Relaxed structures from a DFT study of Ga on Si's site next to P on Si's site in SiO2 (P3221)

They can include metastable forms, forms that only their symmetry keeps from distorting, and reference structures, such as a clean host or a free molecule. Many lattices were held, and may come from another functional. Learned potentials proposed many of the starting structures, and made any amorphous part.

A supercell with the defect (1 Ga, 96 O, 1 P and 46 Si atoms, charge -1, net moment 1 μB), relaxed in HSE06:
144
Lattice="-12.2981 4.2602 0 -2.4596 -12.7805 0 7.3788 4.2602 10.8321" pbc="T T T"
Si -8.506 -6.292 0.039
Ga -13.498 -6.156 0.022
Si -11.03 -2.059 0.008
Si -8.545 2.294 -0.001
O -4.529 -10.664 0.359
O -7.039 -6.01 0.646
O -2.191 -6.046 0.61
O -11.831 -5.916 0.646
O -12.023 2.511 0.636
O -7.083 2.508 0.649
O -9.59 -1.803 0.681
O -4.643 -1.794 0.659
O -7.109 -2.524 1.124
O -4.602 1.78 1.143
O -9.448 -6.801 1.24
O -4.605 -6.8 1.157
O -12.045 -2.565 1.151
O -2.171 -2.503 1.156
O -9.555 1.793 1.157
O -2.301 -10.89 1.405
Si -1.207 -6.571 1.778
Si -10.946 -6.51 1.806
Si -6.048 -6.523 1.808
Si -8.545 -2.276 1.811
Si -3.615 -2.243 1.816
Si -11.015 2.024 1.795
Si -6.058 2.012 1.79
P -3.74 -10.564 1.855
O -11.53 -7.894 2.417
O -11.523 0.631 2.431
O -6.572 0.633 2.445
O -1.792 0.81 2.433
O -6.567 -7.898 2.458
O -1.746 -7.931 2.454
O -9.015 -3.65 2.503
O -4.108 -3.6 2.526
O -1.1 -5.419 2.915
O -8.45 -1.124 2.936
O -3.532 -1.074 2.923
O -5.966 -5.397 2.959
O 1.337 -1.116 2.953
O -5.977 3.121 2.958
O -10.834 -5.472 3.053
O -3.411 -9.866 3.371
Si -7.507 -8.52 3.609
Si -5.06 -4.261 3.647
Si -0.166 -4.282 3.569
Si -7.517 0.01 3.595
Si -2.619 0.066 3.601
Si -10.016 4.296 3.574
Si -2.539 -8.555 3.717
Si -9.941 -4.294 3.661
O -8.438 -7.376 4.247
O -1.088 -3.14 4.231
O -8.449 1.151 4.242
O -3.491 -7.395 4.308
O -10.898 -3.156 4.278
O -6.022 -3.144 4.291
O -3.578 1.116 4.343
O 1.369 1.173 4.251
O 0.764 -4.918 4.724
O -1.632 -0.615 4.682
O -9.088 3.653 4.73
O -9 -4.88 4.838
O -4.151 -4.906 4.81
O -6.598 -0.632 4.751
O -4.119 3.642 4.775
O -1.488 -9.036 4.854
Si -8.496 -6.287 5.434
Si 1.296 -6.274 5.408
Si -6.108 -2.004 5.434
Si -1.166 -1.998 5.37
Si -8.553 2.29 5.382
Si 1.34 2.277 5.423
Si -3.604 -6.276 5.455
Si -3.635 2.27 5.464
O -7.104 2.591 6.019
O -7.038 -6.073 6.075
O -2.162 -5.988 6.104
O -4.659 -1.756 6.081
O 0.271 -1.761 6.056
O -9.562 -1.734 6.061
O 2.806 2.397 6.067
O -2.202 2.5 6.148
O -2.198 -2.486 6.507
O 2.737 -2.475 6.537
O -4.596 -6.826 6.6
O 0.29 -6.762 6.569
O -7.128 -2.482 6.581
O -4.674 1.801 6.599
O 0.292 1.808 6.56
O -7.03 5.951 6.584
Si -6.048 -6.576 7.247
Si -1.149 -6.517 7.241
Si -3.632 -2.277 7.213
Si -8.573 -2.226 7.245
Si 1.293 -2.245 7.209
Si 3.809 1.914 7.221
Si -6.145 2.043 7.198
Si -1.146 2.003 7.256
O -6.734 0.664 7.755
O -1.679 -7.893 7.884
O 3.184 -7.866 7.874
O -4.131 -3.663 7.851
O 0.788 -3.628 7.858
O 3.294 0.544 7.89
O -1.623 0.607 7.905
O -4.132 4.826 7.882
O -5.961 -5.469 8.398
O -1.055 -5.406 8.403
O 3.772 -5.354 8.381
O -3.508 -1.157 8.362
O 1.362 -1.128 8.373
O 3.856 3.043 8.358
O -6.065 3.129 8.39
O -1.066 3.115 8.423
Si 2.26 -8.547 9.005
Si -0.101 -4.278 9.037
Si -5.107 -4.242 9.025
Si -2.582 -0.035 9.041
Si 2.298 0.001 9.038
Si -7.615 0.094 8.997
Si -5.089 4.232 9.038
Si -0.147 4.275 9.052
O 3.701 -2.983 9.536
O 1.183 -7.494 9.588
O -6.112 -3.16 9.574
O 1.369 1.186 9.615
O -1.031 -3.16 9.721
O -3.523 1.108 9.667
O -6.002 5.391 9.677
O -1.087 5.411 9.69
O 0.868 -4.936 10.147
O -4.132 -4.854 10.178
O -1.66 -0.667 10.203
O -6.689 -0.331 10.2
O -4.175 3.583 10.197
O 5.65 3.62 10.168
O 0.786 3.663 10.219
O 3.165 -0.569 10.275
Si 1.305 -6.371 10.748
Si 3.724 -1.99 10.804
Si 1.29 2.258 10.821
Si 6.203 2.264 10.821
